Relaxed structures from a DFT study of atomic Mo adsorbed on Si-terminated tetragonal MoSi2(112)

They can include metastable forms and reference structures, such as a clean host or a free molecule. Learned potentials proposed many of the starting structures, and made any amorphous part.

A slab (Mo25Si60), relaxed in rev-vdW-DF2 with the first 48 atoms held:
85
Lattice="12.8556 0 0 -3.222 9.6417 0 0 0 22.5" pbc="T T F"
Si 3.178 3.18 6
Si 9.606 3.18 6
Si -0.039 6.394 6
Si 6.389 6.394 6
Si 3.172 9.608 6
Si 9.6 9.608 6
Si 5.609 2.397 6.673
Si 12.036 2.397 6.673
Si 2.392 5.611 6.673
Si 8.82 5.611 6.673
Si -0.825 8.825 6.673
Si 5.603 8.825 6.673
Mo 1.581 1.583 7.321
Mo 8.009 1.583 7.321
Mo 4.793 4.797 7.321
Mo 11.22 4.797 7.321
Mo 1.576 8.011 7.321
Mo 8.004 8.011 7.321
Si 3.982 0.769 7.968
Si 10.41 0.769 7.968
Si 0.765 3.983 7.968
Si 7.193 3.983 7.968
Si 3.977 7.197 7.968
Si 10.404 7.197 7.968
Si 3.196 3.199 8.641
Si 9.624 3.199 8.641
Si -0.02 6.413 8.641
Si 6.407 6.413 8.641
Si 3.191 9.627 8.641
Si 9.619 9.627 8.641
Mo 5.597 2.385 9.289
Mo 12.024 2.385 9.289
Mo 2.38 5.599 9.289
Mo 8.808 5.599 9.289
Mo -0.836 8.813 9.289
Mo 5.591 8.813 9.289
Si 1.57 1.571 9.937
Si 7.997 1.571 9.937
Si 4.781 4.785 9.937
Si 11.209 4.785 9.937
Si 1.564 7.999 9.937
Si 7.992 7.999 9.937
Si 4 0.787 10.609
Si 10.428 0.787 10.609
Si 0.784 4.001 10.609
Si 7.212 4.001 10.609
Si 3.995 7.215 10.609
Si 10.423 7.215 10.609
Mo 6.4 6.405 11.237
Mo 3.186 3.188 11.261
Mo 9.612 3.206 11.262
Mo -0.016 6.395 11.255
Mo 3.187 9.621 11.273
Mo 9.608 9.616 11.303
Si 2.391 5.618 11.849
Si 5.611 2.4 11.851
Si 12.017 2.402 11.851
Si 8.828 5.602 11.882
Si -0.829 8.81 11.852
Si 5.599 8.827 11.883
Si 8.001 8.004 12.559
Si 1.591 1.585 12.695
Si 8.02 1.572 12.741
Si 4.788 4.781 12.728
Si 11.214 4.796 12.746
Si 1.572 8.002 12.758
Mo 4.009 0.81 13.167
Mo 10.431 0.806 13.17
Mo 0.809 4.017 13.167
Mo 7.226 4.016 13.169
Mo -2.402 7.214 13.168
Mo 4.011 7.229 13.173
Si 6.398 6.395 13.822
Si 3.201 3.16 13.858
Si 9.632 3.196 13.857
Si -0.018 6.388 13.854
Si 3.198 9.606 13.864
Si 9.563 9.543 14.016
Si -0.705 2.389 14.306
Si 5.735 2.39 14.334
Si 2.555 5.563 14.331
Si -0.726 8.827 14.315
Si 8.803 5.701 14.424
Si 5.714 8.796 14.428
Mo 7.951 7.944 15.03

A slab (Mo25Si60), relaxed in rev-vdW-DF2 with the first 48 atoms held:
85
Lattice="12.8556 0 0 -3.222 9.6417 0 0 0 22.5" pbc="T T F"
Si 3.178 3.18 6
Si 9.606 3.18 6
Si -0.039 6.394 6
Si 6.389 6.394 6
Si 3.172 9.608 6
Si 9.6 9.608 6
Si 5.609 2.397 6.673
Si 12.036 2.397 6.673
Si 2.392 5.611 6.673
Si 8.82 5.611 6.673
Si -0.825 8.825 6.673
Si 5.603 8.825 6.673
Mo 1.581 1.583 7.321
Mo 8.009 1.583 7.321
Mo 4.793 4.797 7.321
Mo 11.22 4.797 7.321
Mo 1.576 8.011 7.321
Mo 8.004 8.011 7.321
Si 3.982 0.769 7.968
Si 10.41 0.769 7.968
Si 0.765 3.983 7.968
Si 7.193 3.983 7.968
Si 3.977 7.197 7.968
Si 10.404 7.197 7.968
Si 3.196 3.199 8.641
Si 9.624 3.199 8.641
Si -0.02 6.413 8.641
Si 6.407 6.413 8.641
Si 3.191 9.627 8.641
Si 9.619 9.627 8.641
Mo 5.597 2.385 9.289
Mo 12.024 2.385 9.289
Mo 2.38 5.599 9.289
Mo 8.808 5.599 9.289
Mo -0.836 8.813 9.289
Mo 5.591 8.813 9.289
Si 1.57 1.571 9.937
Si 7.997 1.571 9.937
Si 4.781 4.785 9.937
Si 11.209 4.785 9.937
Si 1.564 7.999 9.937
Si 7.992 7.999 9.937
Si 4 0.787 10.609
Si 10.428 0.787 10.609
Si 0.784 4.001 10.609
Si 7.212 4.001 10.609
Si 3.995 7.215 10.609
Si 10.423 7.215 10.609
Mo 6.388 6.419 11.238
Mo 3.192 3.191 11.27
Mo 9.611 3.188 11.318
Mo -0.03 6.4 11.274
Mo 3.181 9.626 11.271
Mo 9.618 9.613 11.267
Si 5.593 2.397 11.908
Si 12.04 2.395 11.863
Si 2.404 5.602 11.851
Si 8.819 5.621 11.911
Si -0.825 8.821 11.854
Si 5.605 8.825 11.852
Si 1.593 1.575 12.708
Si 8.015 1.568 12.743
Si 4.782 4.809 12.735
Si 11.225 4.808 12.714
Si 1.573 8.016 12.727
Si 8.01 7.993 12.676
Mo 7.213 4.045 13.148
Mo 10.483 0.749 13.152
Mo 4.018 0.805 13.182
Mo 0.812 4.017 13.167
Mo 4.027 7.245 13.182
Mo 10.429 7.228 13.192
Si 6.398 6.423 13.828
Si 6.389 0.034 13.867
Si 3.184 3.207 13.864
Si -0.067 6.402 13.871
Si 9.613 9.58 13.87
Si 9.776 3.061 13.978
Si -0.607 2.309 14.349
Si 2.323 5.79 14.331
Si -0.787 8.885 14.323
Si 5.636 8.889 14.351
Si 5.505 2.561 14.596
Si 8.721 5.761 14.596
Mo 7.841 3.508 15.322
